Relaxed structures from a DFT study of the etch step *HfCl2 + *O + HF(g) + HF(g) → *HfCl2-F + *O-H + HF(g) (HF splitting its H-F bond over HfCl2 and O, with a second HF as the proton's relay) on chlorinated monoclinic HfO2(-111), with 2.3 terminal Cl and 6.9 bridging Cl per nm²

They can include metastable forms and reference structures, such as a clean host or a free molecule. Learned potentials proposed many of the starting structures, and made any amorphous part.

A slab (Cl24FHHf36O60), relaxed in r2SCAN+rVV10 with the first 42 atoms held:
122
Lattice="11.8704 0 0 -4.9449 11.0328 0 0 0 27.5" pbc="T T F"
Cl 4.511 2.11 6
Cl -1.092 5.788 6.001
Cl 5.171 9.465 6
Cl -0.351 2.509 6.469
Cl 5.913 6.187 6.468
Cl 0.31 9.863 6.469
Cl 7.944 3.608 6.684
Cl 2.34 7.286 6.684
Cl -3.265 10.963 6.684
Cl 7.888 0.628 6.99
Cl 2.283 4.305 6.99
Cl -3.322 7.982 6.99
O 10.39 0.469 8.192
Hf 9.594 2.335 8.177
O 4.785 4.146 8.191
Hf 3.989 6.012 8.177
O -0.821 7.824 8.192
Hf -1.616 9.69 8.177
Hf 3.752 2.41 8.281
Hf -1.853 6.087 8.281
Hf 4.413 9.765 8.281
O 4.139 0.48 8.472
O -1.466 4.158 8.473
O 4.799 7.835 8.473
Hf 6.124 0.074 8.667
Hf 0.519 3.752 8.666
Hf 6.784 7.429 8.666
O 1.78 2.051 8.759
O 8.045 5.729 8.76
O 2.44 9.406 8.759
Hf 0.452 0.42 8.874
Hf 6.717 4.098 8.874
Hf 1.112 7.775 8.874
O 5.896 2.092 9.122
O 0.29 5.77 9.121
O 6.556 9.447 9.121
O -0.585 2.196 9.509
O 5.681 5.873 9.509
O 0.076 9.551 9.509
O 8.383 2.891 9.671
O 2.777 6.569 9.671
O -2.828 10.246 9.671
O 3.774 2.896 10.405
O -1.842 6.61 10.389
O 4.419 10.266 10.386
O 1.021 3.867 10.741
O 6.621 0.183 10.758
O 7.283 7.568 10.752
O 0.213 0.28 10.966
O 6.485 3.963 10.991
O 0.885 7.639 10.986
Hf 5.425 2.025 11.324
Hf -0.157 5.712 11.296
Hf 6.091 9.386 11.279
O 4.193 0.393 11.447
O -1.415 4.091 11.443
O 4.836 7.759 11.454
Hf -0.295 2.312 11.601
Hf 5.989 6.001 11.61
Hf 0.391 9.659 11.616
Hf 8.523 3.488 11.655
Hf 2.907 7.125 11.697
Hf -2.683 10.843 11.653
O 9.661 1.688 11.82
O 4.079 5.344 11.827
O -1.54 9.061 11.845
Hf 8.422 0.053 11.978
Hf 2.814 3.748 11.97
Hf -2.78 7.429 11.978
O 1.705 1.802 12.26
O 8.018 5.509 12.269
O 2.411 9.153 12.303
O 7.242 1.917 12.502
O 1.629 5.574 12.527
O -3.948 9.322 12.525
O -1.116 6.53 12.885
O 5.168 10.202 12.877
O 4.485 2.725 12.991
O -0.163 2.908 13.648
O 6.166 6.643 13.602
O 8.828 3.599 13.732
O 0.533 10.222 13.65
O 2.644 0.052 13.815
O 3.211 7.233 13.782
O 2.372 3.632 13.995
O -3.245 7.401 14.124
O 3.038 11.03 14.108
Hf 1.461 1.747 14.363
Hf 7.779 5.381 14.382
Hf 2.189 8.988 14.415
O 0.21 0.101 14.476
Hf 7.719 2.032 14.531
O 0.877 7.346 14.546
O 6.461 3.755 14.551
Hf -3.472 9.417 14.567
O 4.21 5.332 14.711
Hf 2.154 5.613 14.703
O 9.698 1.641 14.803
O -1.491 8.99 14.769
Hf -1.12 7.04 14.988
Hf 5.135 10.744 14.966
Hf 4.492 3.466 15.124
O -2.193 5.327 15.078
Hf 4.931 7.162 15.104
O 4.11 8.999 15.081
Hf -0.689 10.758 15.136
Hf -1.409 3.474 15.153
O 3.293 1.713 15.569
Cl 6.031 1.241 16.122
F 2.675 4.202 16.203
Cl 6.627 8.932 16.24
Cl 0.215 5.226 16.326
H 3.128 1.827 16.524
Cl 0.277 2.18 16.603
Cl 6.697 6.011 16.553
Cl 0.88 9.381 16.623
Cl 8.552 3.257 16.804
Cl 3.082 6.952 16.842
Cl -2.583 10.512 16.884
Cl -1.987 7.366 17.238
Cl 4.367 11.018 17.256
Cl 4.943 3.589 17.526
